Relaxed structures: C2/m Hf2Te(001) on Pm-3m LaMg(110)

3 cells of Hf2Te(001) on 4 of LaMg(110), with [130] along [1-12]; the film is strained by +4.6% and +0.1% in the plane and −1.0% along its normal. The learned potential PET-MAD placed the film on the substrate, for up to three pairs of terminations. DFT then relaxed up to 6 Å on each side of the interface, with the rest of the substrate held and the rest of the film rigid, and the same atoms of each slab alone.

The interface (48 Hf, 20 La, 20 Mg and 24 Te atoms), relaxed in r2SCAN+rVV10:
112
Lattice="7.9269 5.6052 0 -7.9269 5.6052 0 0 0 44.8" pbc="T T F"
Mg -1.983 2.794 6.942
Mg 1.98 2.794 6.942
La -3.965 5.597 6.936
La -0.001 5.597 6.936
La 3.962 5.597 6.936
Mg -1.983 8.399 6.942
Mg 1.98 8.399 6.942
La -0.001 11.202 6.936
Mg -5.942 5.608 9.62
Mg -1.978 5.608 9.62
Mg 1.985 5.608 9.62
Mg 5.949 5.608 9.62
La -3.965 2.804 9.652
La -0.002 2.804 9.652
La 3.962 2.804 9.652
La -0.002 8.409 9.652
La 0 0 12.434
Mg -1.982 2.803 12.434
Mg 1.982 2.803 12.434
La -3.964 5.605 12.434
La 0 5.605 12.434
La 3.963 5.605 12.434
Mg -1.982 8.408 12.434
Mg 1.982 8.408 12.434
La -3.969 2.811 15.15
La 3.961 2.811 15.149
La -0.029 2.804 15.24
Mg -1.832 5.614 15.223
La -0.027 8.424 15.242
Mg 1.87 5.613 15.312
Mg 6.033 5.614 15.427
Mg -6.088 5.615 15.454
La -3.731 5.611 17.845
Mg 1.964 2.651 17.853
Mg -2.013 2.771 17.924
Mg -2.009 8.453 17.928
Mg 1.963 8.573 17.86
La 3.817 5.611 17.985
La -0.022 5.609 18.36
La 7.686 5.617 18.662
Te 2.18 3.856 20.504
Te -5.425 5.601 20.51
Te 2.179 7.346 20.505
Hf -3.397 3.391 20.61
Hf -3.394 7.823 20.612
Hf 4.615 5.608 20.82
Te -1.45 5.612 21.213
Te -1.051 1.888 21.267
Te -1.049 9.341 21.263
Hf 1.581 1.859 22.654
Hf 1.434 5.59 22.713
Hf 1.58 9.316 22.656
Hf 4.094 3.793 23.088
Hf -3.836 5.607 23.086
Hf 4.097 7.422 23.089
Hf -1.267 3.751 23.498
Hf 6.703 5.621 23.508
Hf -1.264 7.496 23.496
Hf 1.449 3.698 25.012
Hf -6.478 5.567 25.012
Hf 1.449 7.435 25.012
Hf -3.891 3.733 25.42
Hf 4.036 5.602 25.42
Hf -3.891 7.47 25.42
Hf -1.284 1.917 25.863
Hf -1.284 5.654 25.863
Hf -1.284 9.391 25.863
Te 1.448 1.857 27.265
Te 1.448 5.594 27.265
Te 1.448 9.331 27.265
Te -2.072 3.74 27.942
Hf 3.614 3.73 27.935
Hf -4.313 5.598 27.935
Te 5.855 5.609 27.942
Te -2.072 7.477 27.942
Hf 3.614 7.467 27.935
Hf -3.357 3.77 30.526
Te 2.333 3.761 30.522
Te -5.594 5.63 30.522
Hf 4.57 5.638 30.526
Hf -3.357 7.507 30.526
Te 2.333 7.498 30.522
Te -1.192 1.904 31.193
Te -1.192 5.64 31.193
Te -1.192 9.377 31.193
Hf 1.529 1.847 32.596
Hf 1.529 5.583 32.596
Hf 1.529 9.32 32.596
Hf 4.151 3.779 33.044
Hf -3.776 5.648 33.044
Hf 4.151 7.516 33.044
Hf -1.191 3.805 33.447
Hf 6.736 5.673 33.447
Hf -1.191 7.542 33.447
Hf 1.424 3.753 34.96
Hf -6.503 5.621 34.96
Hf 1.424 7.49 34.96
Hf -3.947 3.771 35.319
Hf 3.98 5.639 35.319
Hf -3.947 7.507 35.319
Hf -1.357 1.91 35.813
Hf -1.357 5.647 35.813
Hf -1.357 9.384 35.813
Te 1.361 1.887 37.273
Te 1.361 5.624 37.273
Te 1.361 9.361 37.273
Hf 3.565 3.763 37.549
Hf -4.362 5.631 37.549
Hf 3.565 7.5 37.549
Te -2.212 3.769 37.956
Te 5.715 5.638 37.956
Te -2.212 7.506 37.956

The strained slab of C2/m Hf2Te(001) alone (48 Hf and 24 Te atoms), relaxed in r2SCAN+rVV10:
72
Lattice="7.9269 5.6052 0 -7.9269 5.6052 0 0 0 30.72" pbc="T T F"
Te 2.418 3.734 6.646
Te -5.509 5.602 6.646
Te 2.418 7.471 6.646
Hf -3.334 3.74 7.009
Hf 4.593 5.609 7.009
Hf -3.334 7.477 7.009
Te -1.115 1.878 7.312
Te -1.115 5.615 7.312
Te -1.115 9.352 7.312
Hf 1.607 1.853 8.785
Hf 1.607 5.59 8.785
Hf 1.607 9.327 8.785
Hf 4.192 3.744 9.242
Hf -3.735 5.613 9.242
Hf 4.192 7.481 9.242
Hf -1.227 3.756 9.596
Hf 6.7 5.624 9.596
Hf -1.227 7.493 9.596
Hf 1.396 3.701 11.138
Hf -6.531 5.57 11.138
Hf 1.396 7.438 11.138
Hf -3.944 3.736 11.546
Hf 3.983 5.605 11.546
Hf -3.944 7.473 11.546
Hf -1.337 1.92 11.989
Hf -1.337 5.657 11.989
Hf -1.337 9.394 11.989
Te 1.396 1.86 13.391
Te 1.396 5.597 13.391
Te 1.396 9.334 13.391
Te -2.124 3.743 14.068
Hf 3.562 3.733 14.06
Hf -4.365 5.601 14.06
Te 5.803 5.612 14.068
Te -2.124 7.48 14.068
Hf 3.562 7.47 14.06
Te 2.28 3.764 16.648
Te -5.647 5.633 16.648
Te 2.28 7.501 16.648
Hf -3.41 3.773 16.651
Hf 4.517 5.641 16.651
Hf -3.41 7.51 16.651
Te -1.245 1.907 17.319
Te -1.245 5.643 17.319
Te -1.245 9.38 17.319
Hf 1.476 1.849 18.722
Hf 1.476 5.586 18.722
Hf 1.476 9.323 18.722
Hf 4.098 3.782 19.17
Hf -3.829 5.65 19.17
Hf 4.098 7.519 19.17
Hf -1.243 3.808 19.573
Hf 6.684 5.676 19.573
Hf -1.243 7.544 19.573
Hf 1.371 3.756 21.086
Hf -6.556 5.624 21.086
Hf 1.371 7.492 21.086
Hf -4 3.773 21.445
Hf 3.927 5.642 21.445
Hf -4 7.51 21.445
Hf -1.409 1.913 21.939
Hf -1.409 5.65 21.939
Hf -1.409 9.387 21.939
Te 1.308 1.89 23.399
Te 1.308 5.627 23.399
Te 1.308 9.364 23.399
Hf 3.512 3.766 23.675
Hf -4.415 5.634 23.675
Hf 3.512 7.502 23.675
Te -2.264 3.772 24.081
Te 5.663 5.641 24.081
Te -2.264 7.509 24.081
